Relaxed structures from a DFT study of an O vacancy near the interface of amorphous HfO2 on amorphous InGaZn4O7

They can include metastable forms and reference structures, such as a clean host or a free molecule. Learned potentials proposed many of the starting structures, and made any amorphous part.

A reaction's end (Ga11H2Hf40In11O156Zn44, charge +2), relaxed in r2SCAN:
264
Lattice="11 0 0 0 11 0 0 0 26.5684" pbc="T T T"
O 7.09 0.653 0.044
O 4.303 8.621 0.116
In 2.409 2.466 0.537
O 2.907 6.425 0.609
O 10.97 7.069 0.569
O 9.668 9.352 0.813
O 6.725 8.957 0.919
Zn 0.017 10.815 1.019
Zn 7.331 7.062 1.115
Zn 5.675 1.682 1.153
O 6.142 5.471 1.336
H 0.508 3.957 1.402
O 1.391 4.367 1.353
Zn 2.752 8.344 1.402
O 1.747 9.964 1.434
In 8.025 10.439 1.592
O 5.035 10.892 1.561
Zn 4.446 6.128 1.909
Zn 10.153 7.891 2.183
O 9.589 0.645 2.274
H 0.26 2.502 2.268
Zn 3.218 10.926 2.255
O 2.727 1.855 2.472
O 5.625 2.92 2.567
Zn 5.518 9.158 2.573
O 8.884 3.987 2.666
Zn 6.94 4.293 2.679
O 8.421 7.171 2.741
Ga 9.719 2.415 2.818
O 4.172 7.838 2.836
Zn 1.613 5.185 3.21
O 3.581 5.39 3.533
O 7.08 10.059 3.545
O 0.184 6.426 3.608
In 3.927 3.223 3.741
Zn 1.16 1.932 3.772
O 10.269 9.081 3.889
O 3.992 10.569 4.049
In 9.034 5.699 4.12
Zn 5.766 0.269 4.405
O 1.899 3.587 4.437
O 2.204 8.35 4.549
Zn 10.134 10.953 4.476
O 10.154 1.935 4.593
O 7.084 4.867 4.578
Ga 3.632 7.03 4.619
Zn 8.252 8.813 4.588
Ga 0.432 7.893 4.742
O 1.318 0.312 5.035
O 5.095 2.088 5.078
Ga 2.738 10.012 5.208
Zn 6.476 3.361 5.553
O 5.119 7.419 5.623
O 8.292 7.202 5.651
O 10.089 4.978 5.837
Zn 1.103 4.713 5.907
O 8.925 10.387 5.979
Zn 6.548 6.151 6.086
Zn 9.636 3.087 6.169
O 2.475 6.115 6.183
O 6.044 10.846 6.369
Ga 1.181 1.349 6.609
O 0.134 7.915 6.551
O 7.844 2.408 6.72
Zn 5.388 8.98 6.739
Zn 4.701 1.296 6.795
Ga 7.747 0.487 6.904
O 0.555 3.038 6.916
O 5.391 4.528 6.873
O 3.325 9.45 6.894
O 2.861 1.09 7.348
In 9.49 6.592 7.325
Zn 10.252 9.585 7.309
Zn 3.741 5.311 7.489
Zn 2.032 7.697 7.536
O 0.039 0.366 7.662
O 7.658 5.535 7.96
O 6.369 8.344 8.326
O 5.244 2.037 8.509
In 6.585 3.684 8.457
Ga 2.697 10.478 8.466
O 7.731 0.275 8.716
Zn 0.689 3.905 8.726
O 10.719 5.582 8.715
O 9.422 8.428 8.699
O 3.501 6.922 8.819
O 1.434 9.153 8.78
O 2.652 4.176 8.877
Zn 3.334 2.38 9.223
Ga 0.253 0.951 9.414
Zn 4.662 8.372 9.445
Zn 5.776 0.563 9.626
In 6.776 6.485 9.599
O 4.22 10.268 9.589
O 2.063 0.814 9.799
O 10.707 2.626 9.806
In 7.737 9.366 9.78
O 5.378 4.919 10.028
In 10.957 8.969 10.286
Zn 8.31 1.365 10.415
O 7.389 3.128 10.413
O 10.12 10.915 10.373
In 3.317 5.543 10.453
Ga 10.324 5.929 10.455
O 6.091 8.029 10.839
O 8.469 6.138 10.862
O 4.095 2.116 11.047
O 0.581 7.139 11.026
O 6.941 0.005 11.083
Zn 5.596 3.372 11.384
In 3.349 0.012 11.531
O 8.977 8.886 11.477
Zn 8.45 4.286 11.629
O 10.451 4.57 11.719
Zn 10.794 2.639 11.77
O 1.602 9.832 11.907
O 2.323 4.62 12.085
O 3.732 6.949 12.051
Zn 2.077 7.988 12.146
Zn 9.448 10.643 12.248
O 9.106 1.617 12.293
Zn 2.761 2.687 12.407
Zn 8.329 7.407 12.524
Ga 5.193 7.982 12.553
O 4.744 9.774 12.58
Zn 6.411 10.805 12.941
O 1.034 1.84 12.986
Zn 0.59 5.458 13.07
O 5.157 4.036 13.18
O 6.574 7.062 13.399
O 3.725 0.965 13.471
O 8.194 4.123 13.553
Zn 3.491 5.121 13.649
O 1.406 7.138 13.747
Zn 1.057 10.894 13.69
O 6.548 1.635 13.786
Ga 8.28 2.288 13.853
Zn 6.5 5.126 13.95
O 9.559 6.684 13.869
O 10.225 9.993 13.891
Zn 10.757 8.136 14.321
O 7.186 9.615 14.301
O 2.967 3.23 14.402
O 10.944 4.285 14.637
Zn 4.095 10.285 14.593
Hf 4.817 2.256 14.695
O 4.538 8.231 14.713
O 2.189 9.765 14.882
Hf 1.152 2.715 14.997
O 9.305 1.538 15.186
Hf 9.279 5.272 15.317
Hf 2.591 7.739 15.38
Hf 8.769 10.338 15.401
O 3.104 5.781 15.47
Hf 6.532 7.875 15.512
O 7.256 5.918 15.6
O 0.971 0.897 15.658
O 4.78 0.7 16.03
O 5.095 3.784 16.074
O 0.655 7.934 16.139
O 8.48 8.357 16.136
O 8.184 3.783 16.227
O 7.56 0.456 16.602
O 10.273 9.992 16.659
O 1.853 3.336 16.827
Hf 1.328 10.266 16.868
O 5.372 6.552 17.029
O 5.891 9.1 17.03
O 9.793 6.015 17.108
Hf 8.744 2.095 17.207
Hf 3.388 4.676 17.163
O 2.922 8.751 17.163
Hf 6.593 4.733 17.364
Hf 10.124 8.008 17.472
Hf 5.84 0.066 17.676
O 1.95 0.663 18.128
O 10.238 3.508 18.083
Hf 4.484 7.933 18.176
O 10.12 1.015 18.314
O 7.252 2.856 18.336
O 2.984 6.246 18.437
Hf 0.906 2.279 18.494
O 4.892 4.282 18.535
O 0.433 9.291 18.639
O 7.684 5.85 18.77
O 8.801 8.652 18.973
O 4.69 9.888 18.981
O 7.443 0.239 19.079
O 5.099 1.491 19.244
O 2.292 3.782 19.243
Hf 9.573 5.113 19.185
O 0.209 6.699 19.291
Hf 9.315 10.622 19.603
O 5.592 7.412 19.862
Hf 4.173 3.228 20.099
Hf 1.798 5.632 20.132
Hf 7.187 1.989 20.294
Hf 7.644 7.634 20.267
O 8.622 3.624 20.438
Hf 1.062 8.804 20.423
O 0.559 1.943 20.481
Hf 4.358 10.974 20.589
O 2.396 10.3 20.698
O 10.894 4.633 20.797
O 2.643 7.51 20.847
O 8.942 1.134 20.904
O 8.928 6.361 20.99
O 5.904 3.417 21.128
O 10.842 10.337 21.069
O 3.321 1.675 21.2
O 3.481 4.859 21.309
O 8.332 9.527 21.348
O 6.148 0.548 21.51
Hf 10.015 2.75 21.583
Hf 4.685 7.359 21.712
Hf 1.53 0.777 21.866
O 4.783 9.425 21.868
O 10.954 7.894 22.044
O 6.735 7.918 22.174
O 1.349 5.792 22.385
Hf 10.165 5.883 22.501
O 5.685 5.88 22.736
Hf 6.677 9.979 22.657
O 7.838 2.528 22.834
O 1.465 2.948 22.757
Hf 9.949 9.862 22.924
Hf 6.471 4.053 22.986
O 10.771 1.062 23.072
O 1.357 9.689 23.088
Hf 2.717 4.368 23.166
O 10.215 3.916 23.293
Hf 1.596 7.637 23.393
O 3.638 7.569 23.433
O 8.21 5.432 23.525
O 4.556 3.396 23.55
O 2.519 0.78 23.728
O 8.277 10.832 23.686
O 8.891 8.213 23.799
Hf 7.098 7.079 24.131
O 5.74 0.605 24.35
O 0.002 6.715 24.501
O 6.112 8.921 24.54
Hf 4.077 1.711 24.614
Hf 0.311 2.506 24.564
Hf 7.733 1.51 24.654
O 2.48 5.74 24.709
O 10.679 9.816 24.93
Zn 8.98 4.211 24.99
O 2.28 3.1 25.13
O 6.958 3.497 25.068
Hf 1.744 10.383 25.059
O 9.44 2.131 25.328
O 5.592 6.141 25.324
O 2.034 8.382 25.301
Hf 3.906 7.165 25.432
Hf 9.845 8.091 25.681
O 10.846 4.218 25.796
O 3.609 0.066 25.85
O 8.189 6.97 25.937
Hf 5.5 10.137 26.128
O 0.925 1.047 26.192
Hf 1.061 5.732 26.203
Zn 5.747 4.392 26.29
O 4.511 2.696 26.45

A reaction's end (Ga11H2Hf40In11O156Zn44, charge +2), relaxed in HSE06:
264
Lattice="11 0 0 0 11 0 0 0 26.5684" pbc="T T T"
O 7.052 0.648 0.011
O 4.33 8.627 0.095
H 9.378 1.516 0.522
In 2.376 2.574 0.564
O 2.915 6.526 0.624
O 10.963 7.049 0.563
Zn 0.136 10.713 0.826
O 6.747 8.963 0.892
O 9.701 9.387 0.86
Zn 5.632 1.689 1.144
Zn 7.346 7.068 1.121
O 1.607 4.364 1.278
O 6.145 5.488 1.335
Zn 2.805 8.376 1.43
O 9.446 1.145 1.458
In 8.03 10.46 1.519
O 5.033 10.886 1.534
O 1.751 9.947 1.573
Zn 4.435 6.136 1.916
H 0.376 2.652 2.228
Zn 10.204 7.874 2.193
Zn 3.241 10.952 2.281
O 2.752 1.847 2.465
Zn 5.55 9.185 2.54
O 5.628 2.919 2.563
Ga 9.839 2.583 2.652
O 8.883 4.079 2.658
Zn 6.925 4.301 2.688
O 8.435 7.239 2.772
O 4.231 7.85 2.861
Zn 1.601 5.103 3.064
O 3.597 5.384 3.538
O 7.185 10.151 3.474
O 0.211 6.414 3.603
Zn 1.186 1.912 3.742
In 3.932 3.23 3.728
O 10.329 9.097 3.906
In 9.032 5.715 4.113
O 4.036 10.562 4.065
O 10.113 1.8 4.346
Zn 5.803 0.279 4.408
O 1.903 3.57 4.403
Zn 8.31 8.783 4.502
O 7.091 4.865 4.584
Ga 3.65 7.001 4.621
O 2.237 8.34 4.57
Ga 0.476 7.86 4.745
Zn 10.282 10.886 4.695
O 1.356 0.309 5.065
O 5.1 2.104 5.072
Ga 2.785 9.991 5.213
Zn 6.507 3.349 5.573
O 8.314 7.196 5.643
O 5.112 7.402 5.657
Zn 1.1 4.71 5.828
O 10.081 4.932 5.791
Zn 9.66 3.016 6.041
O 8.954 10.338 6.026
Zn 6.55 6.144 6.072
O 2.47 6.092 6.151
O 6.061 10.822 6.359
Ga 1.256 1.337 6.644
O 7.905 2.333 6.61
O 0.143 7.88 6.55
Zn 4.747 1.306 6.793
O 0.547 2.999 6.845
Zn 5.359 8.945 6.821
Ga 7.758 0.455 6.899
O 5.399 4.505 6.891
O 3.321 9.46 6.916
In 9.488 6.557 7.302
Zn 10.273 9.54 7.345
O 2.916 1.089 7.379
Zn 3.739 5.32 7.461
Zn 2.046 7.686 7.542
O 0.09 0.339 7.655
O 7.647 5.545 7.975
O 6.304 8.345 8.42
O 5.277 2.042 8.521
In 6.532 3.742 8.515
Ga 2.715 10.459 8.5
O 7.724 0.256 8.713
Zn 0.675 3.89 8.668
O 10.708 5.567 8.691
O 9.401 8.401 8.71
O 3.502 6.895 8.755
O 1.431 9.148 8.801
O 2.639 4.168 8.889
Zn 3.345 2.376 9.218
Ga 0.272 0.935 9.406
Zn 5.79 0.527 9.6
In 6.797 6.53 9.605
O 4.22 10.256 9.642
Zn 4.6 8.315 9.676
O 2.075 0.812 9.795
O 10.724 2.611 9.779
In 7.736 9.376 9.814
O 5.392 4.967 10.061
In 10.915 8.963 10.257
Zn 8.307 1.379 10.412
O 7.382 3.147 10.425
In 3.317 5.571 10.417
Ga 10.333 5.934 10.428
O 10.128 10.919 10.359
O 8.493 6.129 10.848
O 6.272 8.068 10.925
O 0.568 7.158 10.999
O 6.963 0.033 11.086
O 4.074 2.156 11.058
Zn 5.586 3.386 11.405
O 9.023 8.902 11.481
In 3.365 0.049 11.552
Zn 8.487 4.295 11.619
O 3.775 7.35 11.561
Zn 10.797 2.64 11.742
O 10.505 4.581 11.689
O 1.608 9.927 11.95
Zn 2.053 8.058 12.084
O 2.455 4.747 12.154
O 9.12 1.629 12.293
Zn 9.495 10.655 12.25
Zn 2.767 2.742 12.421
Zn 8.313 7.417 12.494
Ga 5.207 8.04 12.569
O 4.782 9.84 12.615
Zn 6.453 10.836 12.948
O 1.047 1.9 12.981
Zn 0.611 5.484 13.059
O 5.17 4.028 13.224
O 6.561 7.056 13.4
O 3.743 1.006 13.472
O 8.215 4.127 13.54
O 1.464 7.171 13.693
Zn 1.073 10.906 13.707
O 6.572 1.647 13.816
Zn 3.507 5.011 13.825
Ga 8.299 2.296 13.855
Zn 6.532 5.131 13.939
O 9.563 6.69 13.851
O 10.227 10.003 13.914
Zn 10.767 8.134 14.295
O 7.206 9.615 14.312
O 2.953 3.197 14.448
O 10.954 4.306 14.625
O 4.527 8.164 14.622
Zn 4.097 10.301 14.579
Hf 4.83 2.25 14.713
O 2.22 9.773 14.904
Hf 1.118 2.703 15.002
O 9.315 1.556 15.197
Hf 9.279 5.279 15.303
Hf 2.592 7.741 15.363
Hf 8.785 10.322 15.43
O 3.055 5.779 15.544
Hf 6.547 7.876 15.503
O 0.96 0.874 15.634
O 7.262 5.923 15.598
O 4.788 0.694 16.028
O 5.06 3.792 16.096
O 0.65 7.931 16.102
O 8.487 8.354 16.144
O 8.169 3.793 16.217
O 7.572 0.452 16.614
O 10.281 9.977 16.703
O 1.809 3.319 16.831
Hf 1.335 10.249 16.866
O 5.386 6.567 17.022
O 5.865 9.106 16.997
O 9.788 6.008 17.092
O 2.936 8.731 17.142
Hf 8.738 2.111 17.2
Hf 3.347 4.653 17.224
Hf 6.577 4.742 17.354
Hf 10.154 7.983 17.486
Hf 5.839 0.061 17.674
O 1.919 0.663 18.116
O 10.218 3.502 18.075
Hf 4.486 7.929 18.168
O 10.093 1.018 18.322
O 7.237 2.856 18.321
Hf 0.878 2.275 18.491
O 4.886 4.291 18.548
O 2.987 6.25 18.474
O 0.516 9.212 18.628
O 7.68 5.858 18.762
O 8.826 8.646 18.98
O 4.691 9.889 18.977
O 7.414 0.229 19.087
O 5.096 1.497 19.243
O 2.29 3.8 19.208
Hf 9.559 5.109 19.185
O 0.176 6.633 19.259
Hf 9.277 10.627 19.608
O 5.587 7.42 19.861
Hf 4.16 3.246 20.116
Hf 1.78 5.633 20.146
Hf 7.161 1.996 20.274
Hf 7.642 7.628 20.258
O 8.6 3.62 20.43
O 0.528 1.965 20.475
Hf 1.074 8.836 20.454
Hf 4.351 10.989 20.58
O 2.393 10.327 20.692
O 10.866 4.628 20.815
O 8.908 1.14 20.904
O 2.614 7.503 20.865
O 8.913 6.354 20.985
O 10.819 10.351 21.049
O 3.294 1.691 21.15
O 5.894 3.415 21.137
O 3.433 4.822 21.327
O 8.327 9.529 21.34
O 6.129 0.557 21.503
Hf 9.978 2.753 21.585
Hf 4.681 7.384 21.716
Hf 1.512 0.809 21.842
O 4.769 9.435 21.873
O 10.935 7.878 22.029
O 6.728 7.933 22.162
O 1.325 5.77 22.406
Hf 10.142 5.876 22.504
Hf 6.676 9.988 22.641
O 5.699 5.893 22.707
O 7.836 2.547 22.845
O 1.422 2.934 22.761
Hf 9.944 9.862 22.919
Hf 6.455 4.073 22.983
O 1.329 9.671 23.023
O 10.772 1.037 23.094
Hf 2.672 4.357 23.205
O 10.162 3.888 23.305
O 3.601 7.471 23.415
Hf 1.559 7.609 23.397
O 8.201 5.462 23.513
O 2.604 0.752 23.624
O 4.546 3.424 23.564
O 8.274 10.845 23.665
O 8.872 8.244 23.812
Hf 7.084 7.098 24.129
O 5.751 0.649 24.336
O 10.966 6.728 24.477
O 6.116 8.948 24.504
Hf 7.713 1.515 24.628
Hf 4.067 1.728 24.622
Hf 0.271 2.506 24.581
O 2.427 5.706 24.782
O 10.707 9.793 24.934
Hf 1.785 10.402 24.937
Zn 8.952 4.268 25.005
O 2.263 3.053 25.086
O 6.994 3.526 25.075
O 2.078 8.433 25.242
O 5.576 6.161 25.302
Hf 3.864 7.165 25.442
O 9.421 2.018 25.455
Hf 9.861 8.061 25.664
O 3.619 0.042 25.787
O 10.797 4.191 25.767
O 8.195 6.96 25.931
O 0.982 1.025 26.128
Hf 5.497 10.142 26.098
Zn 5.746 4.418 26.281
Hf 1.073 5.616 26.347
O 4.491 2.716 26.443

A reaction's end (Ga11H2Hf40In11O156Zn44, charge +2), relaxed in HSE06:
264
Lattice="11 0 0 0 11 0 0 0 26.5684" pbc="T T T"
Zn 10.145 0.4 0.017
O 4.33 8.621 0.005
In 2.351 2.647 0.533
O 2.909 6.441 0.624
O 10.921 7.088 0.609
O 9.516 9.447 0.787
O 6.676 8.934 0.933
O 1.942 9.967 1.02
Zn 5.645 1.719 1.098
Zn 7.342 7.078 1.121
O 1.405 4.326 1.289
O 6.132 5.499 1.323
Zn 2.817 8.329 1.361
In 7.888 10.462 1.628
O 5.119 10.905 1.568
O 9.233 1.052 1.734
Zn 4.413 6.097 1.916
Zn 10.108 8.052 2.148
H 0.812 10.795 2.116
Zn 3.25 10.957 2.081
O 2.694 1.843 2.418
H 0.32 0.233 2.529
O 5.637 2.908 2.574
Zn 5.483 9.147 2.573
O 8.862 4.107 2.659
Zn 6.861 4.367 2.714
Ga 9.383 2.448 2.782
O 8.423 7.238 2.782
O 4.159 7.815 2.839
Zn 1.56 5.066 3.053
O 3.57 5.342 3.53
O 7.074 10.067 3.571
In 3.905 3.193 3.707
O 0.2 6.328 3.697
Zn 1.228 1.808 3.751
O 10.312 9.054 3.909
O 3.922 10.582 3.976
In 9.045 5.736 4.127
O 10.252 1.862 4.282
Zn 5.696 0.25 4.407
O 1.87 3.517 4.377
Zn 8.267 8.777 4.55
O 7.093 4.861 4.601
Ga 3.604 6.965 4.621
O 2.203 8.321 4.554
Zn 10.294 10.874 4.643
Ga 0.45 7.818 4.755
O 1.321 0.271 5.118
O 5.061 2.095 5.078
Ga 2.756 9.969 5.192
Zn 6.477 3.342 5.58
O 5.083 7.395 5.633
O 8.293 7.19 5.673
Zn 1.074 4.702 5.784
O 10.053 4.937 5.838
O 8.965 10.351 5.989
Zn 9.66 3.048 6.13
O 2.457 6.074 6.132
Zn 6.529 6.146 6.074
O 6.024 10.812 6.362
O 7.919 2.289 6.509
O 0.134 7.88 6.565
Ga 1.236 1.332 6.669
Zn 4.73 1.305 6.808
Zn 5.329 8.925 6.825
Ga 7.74 0.434 6.869
O 0.545 3.005 6.858
O 5.384 4.511 6.895
O 3.303 9.46 6.9
In 9.473 6.561 7.33
Zn 10.271 9.552 7.343
O 2.9 1.092 7.397
Zn 3.712 5.319 7.462
Zn 2.022 7.691 7.547
O 0.054 0.357 7.677
O 7.632 5.541 8.004
O 6.285 8.341 8.424
O 5.267 2.054 8.524
Ga 2.707 10.462 8.503
In 6.477 3.778 8.556
O 7.71 0.26 8.689
Zn 0.674 3.904 8.68
O 10.701 5.576 8.715
O 9.389 8.415 8.709
O 3.477 6.9 8.751
O 1.413 9.163 8.799
O 2.636 4.172 8.898
Zn 3.329 2.376 9.234
Ga 0.263 0.945 9.426
Zn 5.785 0.526 9.586
In 6.8 6.544 9.632
O 4.212 10.26 9.638
Zn 4.589 8.316 9.688
O 2.065 0.814 9.807
O 10.72 2.624 9.791
In 7.73 9.387 9.814
O 5.379 4.984 10.084
In 10.906 8.969 10.266
Zn 8.297 1.391 10.416
O 7.37 3.157 10.44
In 3.301 5.584 10.426
O 10.11 10.926 10.364
Ga 10.332 5.94 10.454
O 8.492 6.135 10.872
O 6.27 8.084 10.934
O 0.57 7.168 11.008
O 6.958 0.043 11.076
O 4.07 2.16 11.066
Zn 5.582 3.384 11.432
O 9.016 8.904 11.483
In 3.364 0.052 11.562
Zn 8.482 4.3 11.641
O 3.773 7.365 11.558
O 10.505 4.588 11.712
Zn 10.794 2.648 11.758
O 1.605 9.931 11.956
Zn 2.051 8.064 12.104
O 2.456 4.754 12.164
O 9.114 1.637 12.299
Zn 9.489 10.661 12.252
Zn 2.767 2.747 12.432
Zn 8.318 7.427 12.522
Ga 5.207 8.042 12.584
O 4.781 9.841 12.618
Zn 6.45 10.84 12.944
O 1.049 1.904 12.987
Zn 0.608 5.491 13.086
O 5.176 4.032 13.239
O 6.559 7.05 13.412
O 3.747 1.003 13.482
O 8.224 4.13 13.562
O 1.469 7.175 13.712
Zn 1.076 10.906 13.718
O 6.576 1.649 13.815
Zn 3.514 5.013 13.834
Ga 8.305 2.3 13.871
O 9.574 6.694 13.874
O 10.229 10.007 13.905
Zn 6.539 5.127 13.967
Zn 10.774 8.146 14.312
O 7.206 9.611 14.298
O 2.961 3.196 14.453
O 10.962 4.313 14.646
O 4.527 8.165 14.631
Zn 4.103 10.3 14.595
Hf 4.837 2.244 14.725
O 2.227 9.766 14.916
Hf 1.125 2.706 15.011
O 9.325 1.558 15.206
Hf 9.293 5.285 15.338
Hf 2.595 7.736 15.392
Hf 8.774 10.339 15.413
Hf 6.542 7.87 15.519
O 0.976 0.873 15.633
O 3.071 5.776 15.552
O 7.28 5.922 15.617
O 4.798 0.693 16.041
O 5.082 3.787 16.103
O 0.655 7.937 16.122
O 8.482 8.363 16.142
O 8.197 3.793 16.247
O 7.566 0.467 16.599
O 10.282 9.987 16.657
O 1.827 3.309 16.832
Hf 1.338 10.259 16.871
O 5.408 6.575 17.032
O 5.866 9.113 17
O 9.818 6.026 17.129
Hf 8.748 2.1 17.232
Hf 3.372 4.631 17.229
O 2.929 8.73 17.174
Hf 6.597 4.736 17.385
Hf 10.131 8.024 17.477
Hf 5.855 0.068 17.693
O 1.969 0.654 18.112
O 10.25 3.501 18.091
Hf 4.497 7.926 18.187
O 10.14 1.014 18.31
O 7.258 2.871 18.351
Hf 0.913 2.257 18.499
O 3.012 6.233 18.452
O 4.905 4.276 18.562
O 0.428 9.305 18.641
O 7.699 5.852 18.778
O 8.801 8.66 18.966
O 4.716 9.879 18.99
O 7.476 0.275 19.068
O 5.084 1.483 19.246
O 2.333 3.779 19.202
Hf 9.589 5.111 19.195
O 0.257 6.736 19.324
Hf 9.337 10.622 19.619
O 5.609 7.425 19.874
Hf 4.176 3.209 20.125
Hf 1.837 5.63 20.145
Hf 7.216 2.008 20.316
Hf 7.663 7.629 20.265
O 8.664 3.628 20.438
Hf 1.059 8.762 20.418
O 0.632 1.91 20.478
Hf 4.366 10.966 20.601
O 10.943 4.627 20.772
O 2.68 7.501 20.811
O 2.415 10.254 20.771
O 8.976 1.153 20.893
O 8.968 6.362 20.962
O 5.915 3.445 21.117
O 10.872 10.325 21.073
O 3.354 1.646 21.265
O 3.451 4.805 21.323
O 8.377 9.541 21.338
O 6.172 0.54 21.465
Hf 10.096 2.741 21.55
Hf 4.689 7.417 21.726
Hf 1.555 0.731 21.929
O 4.804 9.446 21.907
O 10.962 7.886 22.03
O 6.773 7.942 22.162
O 1.353 5.803 22.403
Hf 10.185 5.881 22.486
Hf 6.731 10.001 22.633
O 1.443 2.956 22.735
O 5.687 5.927 22.71
O 7.764 2.538 22.807
Hf 9.991 9.913 22.947
O 10.758 1.091 23.018
Hf 6.457 4.102 22.963
Hf 2.692 4.383 23.205
O 1.237 9.687 23.22
O 10.164 3.895 23.263
O 3.592 7.524 23.436
O 8.222 5.51 23.473
Hf 1.544 7.652 23.453
O 4.581 3.451 23.577
O 8.294 10.885 23.648
O 2.465 0.744 23.824
O 8.915 8.317 23.85
Hf 7.109 7.126 24.132
O 5.739 0.662 24.28
Hf 0.328 2.523 24.521
O 10.939 6.739 24.496
O 6.191 8.98 24.495
Hf 7.687 1.542 24.605
Hf 4.042 1.734 24.603
O 2.395 5.715 24.775
Zn 8.969 4.361 24.975
O 2.303 3.124 25.051
O 7.083 3.569 25.082
O 10.648 9.987 25.095
O 9.491 1.861 25.347
O 5.595 6.165 25.286
O 1.989 8.335 25.336
Hf 1.793 10.373 25.349
Hf 3.854 7.115 25.432
O 10.778 4.196 25.712
Hf 9.836 8.132 25.712
O 3.711 0.134 25.872
O 8.205 6.967 25.933
Hf 5.533 10.141 26.08
O 0.964 1.196 26.169
Zn 5.764 4.422 26.255
Hf 1.007 5.662 26.333
O 4.5 2.767 26.429
O 7.044 0.642 26.531
